Relaxed crystal structures

KTa(PO4)2 (C2/m), relaxed in r2SCAN:
{"group": "C2/m", "cell": {"a": 8.544, "b": 5.24, "c": 8.059, "beta": 93.23}, "sites": [["K", "2a", 0, 0, 0], ["Ta", "2c", 0, 0, 0.5], ["P", "4i", 0.3589, 0, 0.7111], ["O", "4i", 0.2185, 0, 0.5788], ["O", "4i", 0.3132, 0, 0.8847], ["O", "8j", 0.041, 0.2629, 0.3324]]}

RbTa(PO4)2 (R-3), relaxed in r2SCAN:
{"group": "R-3", "cell": {"a": 4.998, "c": 25.856}, "sites": [["Ta", "3a", 0, 0, 0], ["Rb", "3b", 0, 0, 0.5], ["P", "6c", 0, 0, 0.2658], ["O", "6c", 0, 0, 0.2087], ["O", "18f", 0.3534, 0.0828, 0.0441]]}

KNaTa2O6 (R3), relaxed in r2SCAN:
{"group": "R3", "cell": {"a": 5.398, "c": 16.664}, "sites": [["K", "3a", 0, 0, 0.361], ["Na", "3a", 0, 0, 0.6386], ["Ta", "3a", 0, 0, 0.1526], ["Ta", "3a", 0, 0, 0.8423], ["O", "9b", 0.3264, 0.0515, 0.2306], ["O", "9b", 0.6767, 0.9069, 0.7606]]}

LuMg2TaO6 (R3), relaxed in r2SCAN:
{"group": "R3", "cell": {"a": 5.328, "c": 13.932}, "sites": [["Mg", "3a", 0, 0, 0.359], ["Mg", "3a", 0, 0, 0.649], ["Ta", "3a", 0, 0, 0.1505], ["Lu", "3a", 0, 0, 0.8692], ["O", "9b", 0.271, -0.0286, 0.2497], ["O", "9b", 0.6727, 0.969, 0.7521]]}
